Relaxed point defects in GaBeSiN3 (P21)

Each is one defect in a periodic cell, named by the atoms that it adds and removes. Nearby atoms may have rearranged, and its site needn't be the most stable one. Unless it was free, the lattice is the bulk crystal's, which may come from another functional.

Si in place of one N atom (Be16Ga16N47Si17, charge +1), loosely relaxed in r2SCAN:
96
Lattice="0 9.6959 0 -4.4638 4.8479 -7.7482 -7.4422 4.8479 7.7464" pbc="T T T"
Ga -4.48 12.151 -6.861
Ga -4.443 7.302 -6.825
N -4.521 9.234 -6.795
N -4.477 14.052 -6.712
Si -5.993 9.739 -5.969
N -5.955 6.62 -5.902
N -5.966 11.469 -5.905
Si -5.955 14.579 -5.942
N -2.906 4.159 -4.272
Be -6 7.216 -4.282
N -6.115 9.115 -4.342
Be -6.003 12.159 -4.302
N -6.021 13.937 -4.322
Si -2.982 6.917 -4.222
Si -2.951 12.085 -4.249
Si -3.213 9.048 -3.982
Be -4.516 4.742 -3.459
Si -7.531 9.69 -3.513
Be -4.945 9.979 -3.488
N -7.496 11.47 -3.471
Si -7.46 14.531 -3.495
N -7.491 16.311 -3.477
N -4.507 6.488 -3.435
N -4.495 11.627 -3.445
N -4.341 9.024 -2.119
N -1.469 4.174 -1.864
Si -4.452 7.247 -1.876
N -7.412 9.05 -1.908
N -7.427 13.9 -1.881
Be -1.451 2.471 -1.785
N -4.472 4.196 -1.824
Be -7.433 7.304 -1.835
Be -1.438 7.299 -1.826
N -1.355 9.062 -1.79
Be -7.438 12.153 -1.822
Si -4.468 12.179 -1.791
N -5.911 6.839 -1.005
N -2.996 6.828 -1.001
N -5.918 11.622 -1.001
N -3.006 11.642 -0.99
N -8.938 11.664 -0.959
N -8.935 16.487 -0.97
Ga -2.957 4.889 -0.921
Ga -8.88 9.737 -0.89
Ga -5.932 9.706 -0.933
Ga -2.907 9.726 -0.926
Ga -8.915 14.56 -0.895
Ga -5.961 14.592 -0.894
Ga -2.989 2.453 0.889
N -2.975 4.384 0.942
Ga -8.909 7.309 0.892
Ga -5.943 7.294 0.887
Ga -3 7.305 0.886
N -5.942 9.222 0.947
N -2.951 9.233 0.944
Ga -8.945 12.129 0.929
Ga -5.95 12.143 0.883
N -8.861 9.219 0.968
N -8.954 14.074 1.034
N -6.01 14.069 0.972
Be -10.499 14.722 1.575
Be -4.495 4.881 1.804
Be -10.399 9.656 1.811
Si -7.406 9.731 1.798
Be -4.457 9.737 1.802
Si -7.445 14.582 1.834
N -7.43 6.617 1.856
N -4.477 6.623 1.88
N -10.42 11.369 1.854
N -7.427 11.466 1.861
N -4.475 11.477 1.875
N -10.42 16.358 1.86
N -7.411 9.08 3.419
N -4.483 4.189 3.458
Be -7.394 7.287 3.472
Si -4.473 7.27 3.486
N -4.435 9.047 3.456
Be -7.428 12.072 3.492
Si -4.48 12.101 3.484
N -7.395 13.96 3.465
Be -5.919 4.829 4.281
N -8.881 6.713 4.312
N -5.912 6.681 4.316
Si -8.872 9.59 4.261
Be -5.931 9.679 4.267
N -8.911 11.342 4.299
N -5.922 11.521 4.314
Si -8.713 14.645 4.387
N -5.909 4.194 5.913
Si -5.938 7.309 5.948
N -5.942 9.043 5.891
Si -5.933 12.153 5.944
N -7.386 6.803 6.787
Ga -7.444 9.721 6.821
N -7.393 11.639 6.763
Ga -7.352 14.583 6.942

Si in place of one N atom (Be16Ga16N47Si17, charge +3), loosely relaxed in r2SCAN:
96
Lattice="0 9.6959 0 -4.4638 4.8479 -7.7482 -7.4422 4.8479 7.7464" pbc="T T T"
Ga -4.493 7.267 -6.872
Ga -4.463 12.111 -6.921
N -4.473 14.013 -6.756
N -4.642 9.191 -6.742
Si -6.126 9.711 -5.986
N -5.959 6.594 -5.905
N -5.928 11.438 -5.908
Si -5.948 14.556 -5.946
Be -3.92 9.922 -5.407
N -2.703 8.996 -4.555
N -2.91 4.133 -4.316
Be -5.945 7.226 -4.291
Si -2.934 7.177 -4.308
N -5.98 9.124 -4.327
Be -5.976 12.122 -4.301
N -5.974 13.935 -4.314
Si -2.902 12.075 -4.227
Be -4.471 4.805 -3.504
N -7.451 6.612 -3.475
N -4.405 6.704 -3.484
Si -7.462 9.692 -3.482
N -7.452 11.466 -3.479
N -4.412 11.489 -3.485
Si -7.433 14.529 -3.503
Be -4.764 9.788 -3.288
N -4.482 4.194 -1.895
N -1.492 4.183 -1.896
N -7.408 9.038 -1.885
N -4.465 9.049 -1.872
N -1.482 9.025 -1.91
N -7.43 13.888 -1.877
Be -1.474 2.449 -1.809
Be -7.385 7.288 -1.84
Si -4.447 7.305 -1.841
Be -1.487 7.283 -1.842
Be -7.411 12.149 -1.842
Si -4.457 12.163 -1.817
N -5.9 6.808 -1.008
N -2.993 6.805 -0.999
N -8.944 11.636 -1.03
N -2.998 11.648 -1.001
N -5.917 11.655 -1.007
Ga -8.973 14.523 -1.024
Ga -2.989 4.876 -0.944
Ga -8.896 9.701 -0.919
Ga -5.957 9.737 -0.869
Ga -2.953 9.727 -0.922
Ga -5.956 14.585 -0.896
N -8.942 16.447 -0.949
Ga -8.977 11.975 0.812
Ga -3.001 2.413 0.883
N -3.053 4.355 0.93
Ga -8.813 7.344 0.87
Ga -5.858 7.35 0.862
Ga -2.971 7.314 0.871
N -2.937 9.229 0.948
Ga -5.938 12.17 0.885
N -8.88 9.235 0.969
N -5.955 9.265 0.987
N -5.983 14.096 0.988
Si -9.42 14.421 1.543
Be -4.476 4.886 1.809
Be -10.421 9.671 1.791
Be -4.455 9.745 1.819
Si -7.412 9.752 1.814
N -10.452 11.414 1.838
N -7.452 11.514 1.834
N -4.432 6.628 1.876
N -7.322 6.745 1.883
N -4.48 11.477 1.882
N -10.357 16.12 1.852
Si -7.248 14.713 1.987
N -7.443 9.135 3.438
N -4.407 4.191 3.47
Be -7.365 7.329 3.488
Si -4.439 7.267 3.482
N -4.417 9.044 3.465
Be -7.391 12.106 3.484
Si -4.441 12.101 3.489
N -7.31 13.955 3.553
Si -8.908 9.666 4.247
Be -5.94 9.687 4.245
Be -5.865 4.818 4.331
N -8.907 6.603 4.269
N -5.892 6.671 4.294
N -8.948 11.448 4.251
N -5.896 11.514 4.306
Si -8.794 14.539 4.271
N -5.926 4.161 5.932
Si -5.968 7.281 5.908
N -6.01 9.012 5.851
Si -5.946 12.127 5.933
N -7.411 11.611 6.734
N -7.415 6.771 6.751
Ga -7.472 9.694 6.847
Ga -7.436 14.537 6.857

Si in place of one N atom (Be16Ga16N47Si17, charge +5), loosely relaxed in r2SCAN:
96
Lattice="0 9.6959 0 -4.4638 4.8479 -7.7482 -7.4422 4.8479 7.7464" pbc="T T T"
Ga -4.484 12.222 -7.047
Ga -4.467 7.177 -6.901
N -4.457 9.169 -6.78
N -4.458 14.073 -6.771
Si -6.001 9.623 -5.982
N -5.938 6.602 -5.902
N -5.862 11.411 -5.885
Si -5.945 14.566 -5.944
Be -4.558 11.147 -4.992
N -2.877 4.185 -4.308
Be -5.931 7.205 -4.276
Si -2.939 7.159 -4.254
N -2.872 9 -4.342
N -5.928 9.111 -4.329
N -5.984 13.944 -4.308
Be -6.167 12.244 -4.24
Si -2.8 12.165 -4.174
Be -4.454 4.809 -3.485
N -7.451 6.613 -3.476
N -4.404 6.654 -3.457
Si -7.418 9.676 -3.496
N -7.467 11.464 -3.483
N -4.336 11.508 -3.478
Si -7.45 14.541 -3.497
Be -4.458 9.537 -3.416
N -4.449 4.161 -1.896
N -1.467 4.165 -1.914
Be -1.473 7.279 -1.854
N -7.403 9.032 -1.9
N -4.428 9.002 -1.861
N -1.456 9.018 -1.909
N -7.416 13.879 -1.876
Be -1.449 2.437 -1.801
Be -7.382 7.292 -1.845
Si -4.432 7.268 -1.815
Be -7.411 12.141 -1.824
Si -4.446 12.134 -1.804
Ga -2.954 4.852 -0.955
N -5.9 6.777 -1.008
N -2.963 6.774 -0.982
N -5.907 11.62 -1.026
N -2.977 11.622 -1.01
N -8.933 11.657 -0.994
Ga -8.929 14.559 -1.011
N -8.96 16.457 -0.956
Ga -8.881 9.708 -0.921
Ga -5.93 9.696 -0.91
Ga -2.938 9.698 -0.91
Ga -5.925 14.561 -0.933
Ga -5.899 7.308 0.845
Ga -2.981 2.393 0.869
N -2.936 4.338 0.92
Ga -8.892 7.316 0.857
Ga -2.988 7.287 0.872
Ga -8.917 12.046 0.86
Ga -5.908 12.089 0.86
N -5.933 14.029 0.949
N -8.883 9.208 0.963
N -5.955 9.214 0.97
N -2.912 9.194 0.957
Si -10.332 14.409 1.71
Be -4.392 4.862 1.808
N -7.429 6.6 1.832
Be -10.381 9.7 1.788
Si -7.404 9.719 1.793
Be -4.449 9.711 1.81
N -7.42 11.474 1.827
N -4.448 6.598 1.868
N -4.449 11.447 1.865
N -10.41 11.472 1.857
N -10.489 16.222 1.926
Si -7.112 14.65 1.961
N -4.386 4.187 3.443
N -7.428 9.093 3.421
N -7.436 13.906 3.431
Be -7.378 7.276 3.494
Si -4.456 7.258 3.474
N -4.414 9.03 3.456
Be -7.396 12.061 3.458
Si -4.429 12.092 3.466
Si -8.869 9.681 4.241
Be -5.913 9.677 4.224
Be -5.832 4.827 4.307
N -8.865 6.593 4.273
N -5.897 6.65 4.286
N -8.921 11.447 4.256
N -5.891 11.513 4.275
Si -8.852 14.52 4.269
N -5.919 4.171 5.886
Si -5.94 7.285 5.91
N -5.953 9.016 5.859
Si -5.932 12.134 5.891
N -7.396 6.779 6.731
N -7.403 11.605 6.693
Ga -7.446 9.692 6.769
Ga -7.418 14.563 6.812

Si in place of one N atom (Be16Ga16N47Si17, charge +7), loosely relaxed in r2SCAN:
96
Lattice="0 9.6959 0 -4.4638 4.8479 -7.7482 -7.4422 4.8479 7.7464" pbc="T T T"
Ga -4.568 7.307 -6.89
Ga -4.52 12.142 -6.87
N -4.533 14.048 -6.779
N -4.492 9.225 -6.731
Si -5.991 14.584 -5.959
N -5.999 6.624 -5.894
Si -5.987 9.756 -5.94
N -5.99 11.48 -5.899
N -2.987 4.192 -4.301
Si -3.115 7.17 -4.309
Be -6.004 7.277 -4.294
N -5.998 9.132 -4.309
Be -5.996 12.142 -4.301
Si -3.046 12.12 -4.253
N -5.973 13.955 -4.329
Be -4.531 4.822 -3.478
Si -7.466 9.703 -3.515
N -7.492 11.472 -3.481
Si -7.401 14.541 -3.537
N -7.472 16.319 -3.47
N -4.479 6.718 -3.446
N -4.48 11.538 -3.436
Be -4.84 9.871 -3.313
N -4.475 4.237 -1.874
N -1.498 4.238 -1.872
Be -7.377 7.334 -1.859
N -7.401 9.047 -1.918
N -4.475 9.1 -1.905
N -1.502 9.097 -1.939
N -7.403 13.901 -1.903
Be -1.531 2.504 -1.768
Si -4.473 7.365 -1.824
Be -1.517 7.37 -1.75
Be -7.418 12.166 -1.848
Si -4.481 12.207 -1.796
Ga -8.904 14.684 -1.229
N -8.956 11.616 -1.053
N -5.931 6.851 -1.011
N -3.013 6.854 -1.005
Ga -8.903 9.625 -1.016
N -5.959 11.698 -0.985
N -3.023 11.692 -0.98
Ga -3.001 4.921 -0.896
Ga -5.967 9.792 -0.921
Ga -2.997 9.773 -0.902
Ga -5.945 14.635 -0.931
N -8.976 16.517 -0.927
Ga -5.901 7.442 0.794
Ga -9.127 11.538 0.75
Ga -3.018 2.459 0.894
Ga -8.983 7.273 0.919
Ga -3.01 7.315 0.886
N -8.927 9.292 0.943
Ga -5.935 12.198 0.863
N -5.957 14.101 0.945
N -2.949 4.391 0.959
N -2.994 9.241 0.956
N -5.991 9.336 0.972
Be -4.346 4.87 1.787
Be -10.574 9.657 1.829
Si -7.456 9.667 1.751
Be -4.455 9.777 1.808
N -4.562 6.609 1.878
N -7.41 6.793 1.867
N -10.558 11.393 1.863
N -4.525 11.501 1.888
N -7.527 11.598 1.911
Be -10.689 14.651 1.925
N -10.459 16.287 1.892
Si -6.755 5.287 2.086
Si -8.275 12.722 3.035
N -9.828 13.673 3.102
N -4.456 4.2 3.469
Si -4.451 7.269 3.482
Be -7.436 7.351 3.523
N -4.411 9.038 3.461
N -7.465 9.276 3.457
Si -4.442 12.104 3.49
N -7.373 14.12 3.451
Be -7.201 10.937 3.706
N -8.931 11.49 4.196
N -8.978 6.741 4.26
N -5.951 6.697 4.281
Si -9.035 9.608 4.279
Be -5.762 9.564 4.326
Si -8.878 14.74 4.318
Be -5.828 4.831 4.374
N -5.846 11.429 4.374
N -5.991 4.174 5.89
Si -5.996 7.281 5.933
N -5.974 9.014 5.924
Si -5.999 12.149 5.967
N -7.447 6.804 6.748
N -7.462 11.652 6.742
Ga -7.467 9.738 6.873
Ga -7.474 14.576 6.871

Si in place of one N atom (Be16Ga16N47Si17, charge -1), loosely relaxed in r2SCAN:
96
Lattice="0 9.6959 0 -4.4638 4.8479 -7.7482 -7.4422 4.8479 7.7464" pbc="T T T"
Ga -4.488 12.152 -6.86
Ga -4.422 7.307 -6.82
N -4.492 14.064 -6.77
N -4.593 9.221 -6.729
Si -5.933 14.59 -5.95
N -5.945 6.624 -5.891
Si -6.011 9.733 -5.92
N -5.967 11.466 -5.879
Be -5.952 7.255 -4.267
N -5.988 9.105 -4.289
Be -5.951 12.103 -4.265
N -5.948 13.948 -4.335
N -2.94 4.198 -4.219
Si -2.984 7.236 -4.234
N -2.993 9.028 -4.183
Si -2.988 12.13 -4.202
Be -4.463 4.838 -3.45
Si -7.436 9.681 -3.47
N -7.465 11.457 -3.473
Si -7.406 14.519 -3.54
N -7.462 16.301 -3.481
N -4.45 6.673 -3.414
Be -4.477 9.667 -3.418
N -4.449 11.527 -3.401
N -7.375 13.864 -1.967
N -1.47 4.207 -1.852
N -7.397 9.043 -1.876
N -1.476 9.049 -1.862
Be -1.472 2.466 -1.796
N -4.472 4.198 -1.829
Be -7.418 7.317 -1.83
Si -4.476 7.298 -1.787
Be -1.478 7.303 -1.805
N -4.482 9.035 -1.811
Be -7.446 12.129 -1.819
Si -4.478 12.164 -1.778
Ga -8.892 14.64 -1.131
N -5.937 6.779 -0.977
N -3.007 6.806 -0.956
N -8.948 11.536 -1.03
N -5.937 11.653 -0.958
N -3.006 11.659 -0.958
N -8.941 16.585 -1.045
Ga -2.967 4.875 -0.882
Ga -8.914 9.629 -0.896
Ga -5.96 9.732 -0.859
Ga -2.966 9.729 -0.902
Ga -5.987 14.545 -0.854
Ga -2.989 2.452 0.918
Ga -8.94 7.173 0.916
Ga -5.919 7.3 0.892
Ga -2.986 7.317 0.913
Ga -8.936 11.925 0.886
Ga -5.973 12.15 0.932
Si -9.084 14.091 0.945
N -2.98 4.378 0.991
N -8.892 9.16 0.989
N -5.955 9.209 1.001
N -2.938 9.241 0.972
N -5.863 14.074 1.041
Be -4.43 4.875 1.835
Si -7.431 9.665 1.826
Be -4.465 9.732 1.82
N -4.453 6.621 1.891
N -7.366 6.684 1.917
Be -10.439 9.666 1.858
N -10.467 11.366 1.944
N -7.409 11.382 1.896
N -4.472 11.467 1.895
Si -7.285 14.625 1.914
N -10.507 16.396 1.946
Be -10.712 14.674 1.994
N -4.412 9.035 3.449
N -4.416 4.186 3.501
Be -7.427 7.281 3.509
Si -4.454 7.253 3.494
N -7.482 9.088 3.463
Be -7.437 12.09 3.482
Si -4.458 12.1 3.501
N -7.405 13.954 3.536
Be -5.971 9.668 4.239
Be -5.932 4.835 4.322
N -5.911 6.67 4.303
Si -8.923 9.687 4.287
N -8.964 11.47 4.302
N -5.925 11.521 4.303
Si -8.924 14.524 4.264
N -8.97 16.309 4.296
N -5.979 9.019 5.799
N -5.976 4.196 5.907
Si -5.928 7.288 5.934
Si -5.966 12.169 5.925
N -7.399 6.814 6.777
N -7.407 11.628 6.765
Ga -7.399 9.696 6.881
Ga -7.445 14.587 6.861

Si in place of one N atom (Be16Ga16N47Si17, charge -3), loosely relaxed in r2SCAN:
96
Lattice="0 9.6959 0 -4.4638 4.8479 -7.7482 -7.4422 4.8479 7.7464" pbc="T T T"
Ga -4.896 7.558 -7.194
Ga -4.491 11.972 -6.875
N -4.431 9.531 -6.82
N -4.574 13.884 -6.78
Si -5.958 9.71 -5.966
Si -5.978 14.458 -5.862
N -5.988 11.449 -5.836
N -6.248 6.326 -5.486
N -5.968 9.077 -4.312
N -2.945 4.132 -4.245
Be -5.963 7.194 -4.169
Si -3.03 7.328 -4.161
N -2.944 9.121 -4.214
Be -5.945 12.06 -4.242
Si -2.975 12.072 -4.235
N -5.942 13.799 -4.226
Be -4.459 4.806 -3.455
Si -7.427 9.67 -3.499
Be -4.459 9.684 -3.456
N -7.457 11.446 -3.481
Si -7.384 14.564 -3.522
N -4.441 11.494 -3.435
N -4.468 6.659 -3.308
N -7.535 16.335 -3.337
Be -1.478 2.448 -1.859
N -1.482 4.21 -1.909
N -1.465 9.05 -1.872
N -7.426 9.057 -1.877
Be -7.416 12.161 -1.854
N -7.405 13.91 -1.896
N -4.46 4.174 -1.831
Be -7.467 7.32 -1.776
Be -1.472 7.315 -1.818
N -4.475 9.028 -1.823
Si -4.47 12.132 -1.809
Si -4.476 7.299 -1.731
N -8.888 11.682 -1.079
N -2.992 6.786 -0.952
N -3.039 11.606 -1.023
N -5.937 11.651 -0.994
N -8.981 16.513 -0.968
Ga -2.957 4.843 -0.877
N -5.947 6.802 -0.923
Ga -5.958 9.733 -0.883
Ga -2.959 9.71 -0.882
Ga -8.915 9.764 -0.888
Ga -8.896 14.592 -0.947
Ga -5.948 14.565 -0.878
Ga -8.9 12.247 0.83
Ga -2.735 2.466 0.899
Ga -8.91 7.253 0.901
Ga -5.939 7.335 0.93
Ga -2.978 7.259 0.91
Ga -5.891 12.151 0.899
N -8.836 14.183 0.938
N -3.03 4.459 1.005
N -8.843 9.153 0.95
N -2.968 9.158 0.963
N -5.961 9.251 1
N -5.961 14.079 1.004
Si -10.719 11.42 1.642
Be -4.47 4.903 1.826
Be -10.458 9.411 1.796
Si -7.438 9.757 1.799
Be -4.412 9.766 1.806
N -7.406 11.487 1.829
Be -10.399 14.6 1.811
Si -7.407 14.605 1.816
N -7.407 6.637 1.886
N -4.478 6.643 1.886
N -4.422 11.506 1.864
N -10.397 16.355 1.899
N -7.471 9.137 3.434
N -7.467 13.964 3.443
N -4.425 4.201 3.48
Be -7.43 7.273 3.479
Si -4.42 7.275 3.476
N -4.392 9.061 3.458
Be -7.457 12.115 3.453
Si -4.437 12.11 3.477
N -5.88 6.697 4.242
Si -8.954 9.703 4.235
Be -5.925 9.705 4.248
Be -5.929 4.854 4.274
N -8.968 11.482 4.298
N -5.92 11.552 4.285
Si -8.917 14.554 4.281
N -8.953 16.317 4.253
N -5.926 9.05 5.85
N -5.944 4.219 5.896
Si -5.92 7.304 5.874
Si -5.952 12.184 5.918
N -7.403 6.761 6.497
N -7.412 11.658 6.689
Ga -7.426 9.75 6.77
Ga -7.438 14.587 6.908

Si in place of one N atom (Be16Ga16N47Si17, charge +2, atomic moments summing to 0.6 μB), loosely relaxed in r2SCAN:
96
Lattice="0 9.6959 0 -4.4638 4.8479 -7.7482 -7.4422 4.8479 7.7464" pbc="T T T"
Ga -4.472 12.147 -6.86
Ga -4.448 7.289 -6.837
N -4.477 9.227 -6.748
N -4.481 14.048 -6.73
Si -5.972 9.741 -5.96
N -5.953 6.616 -5.899
N -5.956 11.468 -5.905
Si -5.953 14.575 -5.944
N -2.913 4.167 -4.273
Be -6.003 7.197 -4.277
N -6.079 9.117 -4.327
Si -2.946 12.101 -4.253
Be -6.006 12.16 -4.311
N -6.016 13.928 -4.326
Si -3.013 6.896 -4.233
Si -3.245 9.01 -3.806
Be -4.524 4.734 -3.458
Si -7.536 9.686 -3.513
N -7.487 11.463 -3.475
Si -7.457 14.527 -3.5
N -7.493 16.307 -3.478
N -4.524 6.478 -3.432
Be -5.035 10.022 -3.385
N -4.477 11.607 -3.442
N -4.331 9.019 -2.129
N -1.463 4.188 -1.855
Si -4.464 7.225 -1.867
N -7.412 9.049 -1.908
N -7.42 13.895 -1.888
Be -1.449 2.486 -1.778
N -4.466 4.195 -1.823
Be -7.438 7.3 -1.837
Be -1.448 7.286 -1.836
N -1.394 9.061 -1.848
Be -7.438 12.151 -1.825
Si -4.457 12.181 -1.782
N -5.918 6.839 -1.003
N -3.001 6.828 -1.003
N -5.911 11.618 -1.006
N -2.996 11.645 -0.987
N -8.941 11.661 -0.966
N -8.943 16.491 -0.976
Ga -2.954 4.889 -0.912
Ga -8.895 9.735 -0.896
Ga -5.963 9.71 -0.898
Ga -2.906 9.736 -0.903
Ga -8.908 14.564 -0.92
Ga -5.961 14.588 -0.895
Ga -2.987 2.453 0.897
Ga -8.904 7.311 0.887
Ga -5.937 7.291 0.89
Ga -2.995 7.299 0.888
N -2.949 9.226 0.946
Ga -8.943 12.131 0.918
Ga -5.947 12.144 0.886
N -2.95 4.381 0.952
N -8.867 9.219 0.965
N -5.945 9.219 0.957
N -8.929 14.076 1.004
N -5.994 14.07 0.97
Be -10.426 14.719 1.516
Be -4.483 4.88 1.8
Be -10.397 9.662 1.796
Si -7.413 9.736 1.8
Be -4.458 9.734 1.806
N -10.424 11.381 1.849
Si -7.433 14.589 1.813
N -7.427 6.622 1.854
N -4.471 6.619 1.877
N -7.43 11.47 1.856
N -4.475 11.472 1.872
N -10.412 16.334 1.873
N -7.415 9.091 3.42
N -7.422 13.969 3.447
N -4.475 4.183 3.453
Be -7.381 7.309 3.46
Si -4.469 7.268 3.482
N -4.433 9.044 3.456
Be -7.438 12.075 3.485
Si -4.483 12.093 3.482
Be -5.917 4.834 4.274
N -8.876 6.743 4.306
N -5.912 6.681 4.308
Si -8.874 9.598 4.264
Be -5.934 9.682 4.264
N -8.933 11.357 4.291
N -5.93 11.523 4.307
Si -8.693 14.71 4.363
N -5.923 4.194 5.9
Si -5.939 7.307 5.941
N -5.944 9.041 5.89
Si -5.94 12.152 5.937
N -7.395 6.798 6.777
Ga -7.433 9.721 6.834
N -7.401 11.641 6.762
Ga -7.366 14.575 6.921

Si in place of one N atom (Be16Ga16N47Si17, charge +4, atomic moments summing to 0.6 μB), loosely relaxed in r2SCAN:
96
Lattice="0 9.6959 0 -4.4638 4.8479 -7.7482 -7.4422 4.8479 7.7464" pbc="T T T"
Ga -4.495 12.238 -7.044
Ga -4.441 7.192 -6.899
N -4.538 9.183 -6.768
N -4.455 14.092 -6.779
Si -6.041 9.636 -5.964
N -5.924 6.608 -5.904
N -5.882 11.426 -5.873
Si -5.941 14.574 -5.948
Be -4.581 11.186 -4.978
N -2.893 9.022 -4.361
N -2.877 4.202 -4.31
Be -5.929 7.207 -4.277
Si -2.929 7.176 -4.279
N -5.942 9.113 -4.315
N -5.984 13.947 -4.313
Si -2.808 12.182 -4.171
Be -6.189 12.255 -4.234
Be -4.449 4.817 -3.489
N -7.445 6.613 -3.471
N -4.393 6.662 -3.468
Si -7.431 9.673 -3.482
N -7.472 11.464 -3.474
N -4.342 11.52 -3.468
Si -7.447 14.541 -3.485
Be -4.459 9.529 -3.42
N -4.441 4.163 -1.903
N -1.458 4.172 -1.912
Be -1.468 7.282 -1.863
N -7.406 9.028 -1.888
N -4.428 9.001 -1.864
N -1.455 9.022 -1.929
N -7.408 13.876 -1.88
Be -1.439 2.441 -1.808
Be -7.384 7.284 -1.833
Si -4.432 7.264 -1.818
Be -7.413 12.14 -1.817
Si -4.445 12.137 -1.8
N -5.894 6.767 -1.01
N -2.96 6.775 -0.984
N -5.9 11.612 -1.021
N -2.971 11.627 -1.009
N -8.925 11.655 -0.979
Ga -2.951 4.851 -0.95
Ga -8.888 9.717 -0.907
Ga -5.93 9.687 -0.899
Ga -2.931 9.701 -0.923
Ga -8.896 14.52 -0.9
Ga -5.918 14.542 -0.918
N -8.958 16.437 -0.947
Ga -2.976 2.398 0.874
N -2.957 4.342 0.924
Ga -8.886 7.297 0.864
Ga -5.925 7.265 0.862
Ga -3.003 7.292 0.871
N -2.907 9.198 0.949
Ga -5.889 12.094 0.868
Ga -8.832 12.207 0.864
N -8.879 9.196 0.969
N -5.951 9.185 0.975
N -5.84 14.026 0.957
Si -10.407 14.453 1.677
Be -4.416 4.859 1.809
N -7.447 6.53 1.815
Be -10.355 9.724 1.773
Si -7.397 9.706 1.798
Be -4.449 9.702 1.816
N -7.393 11.447 1.834
N -10.356 11.51 1.827
Si -7.257 14.504 1.787
N -4.447 6.604 1.876
N -4.435 11.433 1.875
N -10.54 16.261 1.948
N -7.423 9.077 3.425
N -7.431 13.903 3.399
N -4.386 4.18 3.451
Be -7.378 7.23 3.469
Si -4.464 7.253 3.482
N -4.408 9.027 3.463
Be -7.386 12.067 3.452
Si -4.427 12.09 3.473
Si -8.861 9.681 4.237
Be -5.903 9.67 4.243
Si -8.841 14.513 4.235
Be -5.867 4.815 4.269
N -8.874 6.591 4.263
N -5.901 6.648 4.292
N -8.921 11.45 4.252
N -5.886 11.504 4.283
N -5.916 4.165 5.881
Si -5.924 7.286 5.918
N -5.924 9.018 5.888
Si -5.919 12.127 5.899
N -7.393 6.785 6.73
N -7.402 11.608 6.696
Ga -7.43 9.691 6.78
Ga -7.414 14.567 6.794

Si in place of one N atom (Be16Ga16N47Si17, charge +6, atomic moments summing to 0.5 μB), loosely relaxed in r2SCAN:
96
Lattice="0 9.6959 0 -4.4638 4.8479 -7.7482 -7.4422 4.8479 7.7464" pbc="T T T"
Ga -4.552 7.293 -6.898
Ga -4.499 12.149 -6.869
N -4.515 14.063 -6.776
N -4.499 9.218 -6.734
Si -5.978 14.586 -5.952
N -5.982 6.627 -5.89
Si -5.986 9.757 -5.936
N -5.968 11.481 -5.9
N -2.988 4.199 -4.313
Si -3.138 7.159 -4.325
Be -6.009 7.276 -4.287
N -6.002 9.132 -4.299
Be -5.996 12.141 -4.299
Si -3.042 12.123 -4.263
N -5.98 13.956 -4.321
Be -4.527 4.811 -3.485
N -7.467 6.629 -3.468
Si -7.475 9.698 -3.495
N -7.487 11.47 -3.484
Si -7.412 14.546 -3.515
N -4.489 6.701 -3.447
N -4.475 11.537 -3.434
Be -4.836 9.866 -3.311
N -4.47 4.23 -1.873
N -1.498 4.236 -1.876
N -7.438 9.05 -1.894
N -4.479 9.094 -1.897
N -1.501 9.092 -1.923
Be -7.417 12.164 -1.863
N -7.412 13.899 -1.894
Be -1.527 2.502 -1.775
Be -7.409 7.319 -1.835
Si -4.474 7.357 -1.82
Be -1.511 7.362 -1.756
Si -4.479 12.199 -1.794
N -8.962 11.616 -1.074
N -5.929 6.846 -1.001
N -3.007 6.852 -1.009
N -5.956 11.684 -0.985
N -3.02 11.69 -0.977
Ga -8.902 14.578 -1.023
Ga -2.997 4.919 -0.893
Ga -8.928 9.674 -0.937
Ga -5.985 9.768 -0.911
Ga -2.997 9.771 -0.894
Ga -5.946 14.629 -0.942
N -8.967 16.469 -0.929
Ga -9.104 12.111 0.684
Ga -5.895 7.416 0.826
Ga -3.007 2.464 0.899
Ga -8.981 7.274 0.905
Ga -2.988 7.326 0.885
Ga -5.926 12.172 0.868
N -5.938 14.091 0.945
N -2.953 4.396 0.965
N -8.956 9.222 0.951
N -2.98 9.249 0.96
N -6.019 9.324 0.98
Si -7.513 9.695 1.724
Be -4.365 4.906 1.805
Be -10.484 9.69 1.764
Be -4.462 9.769 1.817
N -10.473 11.441 1.815
N -4.502 6.642 1.86
N -7.412 6.743 1.858
N -4.51 11.495 1.89
N -7.524 11.575 1.908
Be -10.675 14.637 1.914
N -10.452 16.273 1.893
Si -6.966 14.858 1.977
Si -8.321 12.685 3.029
N -9.888 13.675 3.171
N -7.482 9.273 3.438
N -7.413 14.085 3.444
N -4.451 4.201 3.465
Be -7.421 7.328 3.506
Si -4.446 7.269 3.47
N -4.406 9.041 3.465
Si -4.436 12.109 3.491
Be -7.174 10.921 3.676
N -8.946 11.479 4.199
Be -5.825 4.838 4.349
N -8.982 6.729 4.26
N -5.946 6.692 4.265
Si -9.031 9.604 4.269
Si -8.907 14.722 4.329
Be -5.709 9.6 4.366
N -5.835 11.424 4.369
N -5.975 4.168 5.884
Si -6.001 7.282 5.901
N -5.968 9.013 5.92
Si -5.972 12.135 5.969
N -7.446 6.799 6.732
N -7.451 11.651 6.74
Ga -7.463 9.735 6.866
Ga -7.459 14.569 6.864
